Relaxed structures: Ag(111) on TaN(001) (rock salt structure)

The metal film is strained to fit the substrate, and the learned potential PET-MAD placed it. DFT then relaxed the substrate's upper half and the film's two nearest planes, with the rest of the film rigid.

The substrate's slab alone (44 N and 44 Ta atoms), relaxed in r2SCAN+rVV10:
88
Lattice="3.1021 9.3063 0 -9.3063 6.2042 0 0 0 27.8625" pbc="T T F"
N -1.56 1.561 5.5
N -4.662 4.663 5.5
N -1.56 4.663 5.5
N 1.542 4.663 5.5
N -7.764 7.765 5.5
N -4.662 7.765 5.5
N -1.56 7.765 5.5
N 1.542 7.765 5.5
N -4.662 10.867 5.5
N -1.56 10.867 5.5
N -4.662 13.969 5.5
Ta -0.009 0.009 5.83
Ta -3.111 3.111 5.83
Ta -0.009 3.111 5.83
Ta -6.213 6.213 5.83
Ta -3.111 6.213 5.83
Ta -0.009 6.213 5.83
Ta -6.213 9.315 5.83
Ta -3.111 9.315 5.83
Ta -0.009 9.315 5.83
Ta -6.213 12.417 5.83
Ta -3.111 12.417 5.83
N 0 0 7.877
Ta -1.551 1.551 7.877
N -3.102 3.102 7.877
N 0 3.102 7.877
Ta -4.653 4.653 7.877
Ta -1.551 4.653 7.877
Ta 1.551 4.653 7.877
N -6.204 6.204 7.877
N -3.102 6.204 7.877
N 0 6.204 7.877
Ta -7.755 7.755 7.877
Ta -4.653 7.755 7.877
Ta -1.551 7.755 7.877
Ta 1.551 7.755 7.877
N -6.204 9.306 7.877
N -3.102 9.306 7.877
N 0 9.306 7.877
Ta -4.653 10.857 7.877
Ta -1.551 10.857 7.877
N -6.204 12.408 7.877
N -3.102 12.408 7.877
Ta -4.653 13.96 7.877
N -4.759 4.519 10.022
N -1.484 4.903 10.033
N 1.615 7.975 10.03
N -1.39 10.943 10.049
N -4.608 13.771 10.02
N -1.494 1.475 10.1
N 1.51 4.605 10.057
N -1.637 7.731 10.082
N -4.622 7.789 10.104
N -7.822 7.857 10.104
N -4.813 10.89 10.072
Ta -3.113 12.192 10.129
Ta -2.956 3.206 10.174
Ta -0.127 3.195 10.218
Ta -3.234 6.119 10.175
Ta -9.113 6.168 10.193
Ta -6.267 6.194 10.19
Ta 0.142 6.329 10.163
Ta -6.202 9.263 10.193
Ta -0.053 9.304 10.229
Ta -3.093 9.436 10.182
Ta -6.368 12.449 10.177
Ta -1.522 4.578 12.129
Ta -4.601 4.761 12.109
Ta 1.456 7.746 12.145
Ta -4.642 14.084 12.11
Ta -1.653 1.5 12.183
Ta -1.532 7.839 12.164
Ta -4.783 7.896 12.234
Ta -7.658 10.746 12.192
Ta -4.807 10.739 12.202
Ta -1.491 10.776 12.158
N -3.127 12.398 12.219
Ta -7.61 7.903 12.25
N 0.01 0.069 12.364
N -0.029 6.163 12.401
N -3.08 6.285 12.357
N -6.189 12.453 12.401
N -0.019 3.048 12.469
N -3.164 3.124 12.481
N -3.129 9.312 12.488
N -6.183 6.217 12.565
N 0.013 9.269 12.67
N -6.214 9.337 13.042

The substrate's slab alone (44 N and 44 Ta atoms), relaxed in r2SCAN+rVV10:
88
Lattice="3.1021 9.3063 0 -9.3063 6.2042 0 0 0 27.8625" pbc="T T F"
N -1.56 1.561 5.5
N -4.662 4.663 5.5
N -1.56 4.663 5.5
N 1.542 4.663 5.5
N -7.764 7.765 5.5
N -4.662 7.765 5.5
N -1.56 7.765 5.5
N 1.542 7.765 5.5
N -4.662 10.867 5.5
N -1.56 10.867 5.5
N -4.662 13.969 5.5
Ta -0.009 0.009 5.83
Ta -3.111 3.111 5.83
Ta -0.009 3.111 5.83
Ta -6.213 6.213 5.83
Ta -3.111 6.213 5.83
Ta -0.009 6.213 5.83
Ta -6.213 9.315 5.83
Ta -3.111 9.315 5.83
Ta -0.009 9.315 5.83
Ta -6.213 12.417 5.83
Ta -3.111 12.417 5.83
N 0 0 7.877
Ta -1.551 1.551 7.877
N -3.102 3.102 7.877
N 0 3.102 7.877
Ta -4.653 4.653 7.877
Ta -1.551 4.653 7.877
Ta 1.551 4.653 7.877
N -6.204 6.204 7.877
N -3.102 6.204 7.877
N 0 6.204 7.877
Ta -7.755 7.755 7.877
Ta -4.653 7.755 7.877
Ta -1.551 7.755 7.877
Ta 1.551 7.755 7.877
N -6.204 9.306 7.877
N -3.102 9.306 7.877
N 0 9.306 7.877
Ta -4.653 10.857 7.877
Ta -1.551 10.857 7.877
N -6.204 12.408 7.877
N -3.102 12.408 7.877
Ta -4.653 13.96 7.877
N -1.542 1.561 10.059
N -4.644 4.662 10.059
N -1.542 4.663 10.059
N -7.746 7.765 10.059
N -4.644 7.765 10.059
N -1.542 7.765 10.059
N 1.56 7.765 10.059
N -7.746 10.867 10.059
N -4.644 10.867 10.059
N -1.542 10.867 10.059
N -4.644 13.969 10.059
Ta -3.095 3.111 10.22
Ta 0.007 3.111 10.22
Ta -9.299 6.213 10.22
Ta -6.197 6.212 10.22
Ta -3.095 6.212 10.22
Ta 0.007 6.213 10.219
Ta -6.197 9.315 10.22
Ta -3.095 9.315 10.22
Ta 0.007 9.315 10.22
Ta -6.197 12.417 10.22
Ta -3.095 12.417 10.219
Ta -1.555 1.548 12.169
Ta -4.657 4.651 12.169
Ta -1.555 4.651 12.169
Ta 1.547 4.65 12.169
Ta -7.759 7.753 12.169
Ta -4.657 7.753 12.169
Ta -1.555 7.753 12.169
Ta 1.547 7.753 12.169
Ta -4.657 10.854 12.169
Ta -1.555 10.854 12.169
Ta -4.657 13.957 12.169
N -3.104 3.1 12.527
N -0.002 3.1 12.527
N -6.206 6.203 12.527
N -3.104 6.203 12.528
N -0.002 6.203 12.527
N -6.206 9.304 12.528
N -3.104 9.305 12.528
N -0.002 9.305 12.528
N 3.1 9.305 12.528
N -6.206 12.407 12.527
N -3.104 12.407 12.527

The strained film alone (64 Ag atoms), relaxed in r2SCAN+rVV10:
64
Lattice="3.1021 9.3063 0 -9.3063 6.2042 0 0 0 27.8625" pbc="T T F"
Ag -1.324 1.995 14.573
Ag -3.65 3.546 14.573
Ag -1.13 4.71 14.573
Ag -5.977 5.097 14.573
Ag 1.39 5.873 14.573
Ag -3.457 6.261 14.573
Ag -8.304 6.649 14.573
Ag -0.936 7.424 14.573
Ag -5.783 7.812 14.573
Ag 1.584 8.587 14.573
Ag -3.263 8.975 14.573
Ag -8.11 9.363 14.573
Ag -0.742 10.138 14.573
Ag -5.589 10.526 14.573
Ag -3.069 11.689 14.573
Ag -5.396 13.241 14.573
Ag -0.578 0.581 17.013
Ag -2.905 2.132 17.013
Ag -0.385 3.295 17.013
Ag -5.232 3.683 17.013
Ag -2.711 4.846 17.013
Ag -7.558 5.234 17.013
Ag -0.191 6.01 17.013
Ag -5.038 6.397 17.013
Ag 2.33 7.173 17.013
Ag -2.517 7.561 17.013
Ag -7.364 7.948 17.013
Ag 0.003 8.724 17.013
Ag -4.844 9.112 17.013
Ag -2.323 10.275 17.013
Ag -7.17 10.663 17.013
Ag -4.65 11.826 17.013
Ag 0.339 1.885 19.431
Ag -1.988 3.436 19.431
Ag 0.533 4.599 19.431
Ag -4.314 4.987 19.431
Ag -1.794 6.15 19.431
Ag -6.641 6.538 19.431
Ag 0.726 7.313 19.431
Ag -4.121 7.701 19.431
Ag -1.6 8.864 19.431
Ag -6.447 9.252 19.431
Ag 0.92 10.028 19.431
Ag -3.927 10.415 19.431
Ag -1.406 11.579 19.431
Ag -6.253 11.966 19.431
Ag -3.733 13.13 19.431
Ag -6.059 14.681 19.431
Ag -1.277 2.014 21.784
Ag -3.604 3.565 21.784
Ag -1.083 4.728 21.784
Ag -5.93 5.116 21.784
Ag 1.437 5.892 21.784
Ag -3.41 6.279 21.784
Ag -8.257 6.667 21.784
Ag -0.889 7.443 21.784
Ag -5.736 7.83 21.784
Ag 1.631 8.606 21.784
Ag -3.216 8.994 21.784
Ag -8.063 9.381 21.784
Ag -0.695 10.157 21.784
Ag -5.542 10.545 21.784
Ag -3.022 11.708 21.784
Ag -5.348 13.259 21.784
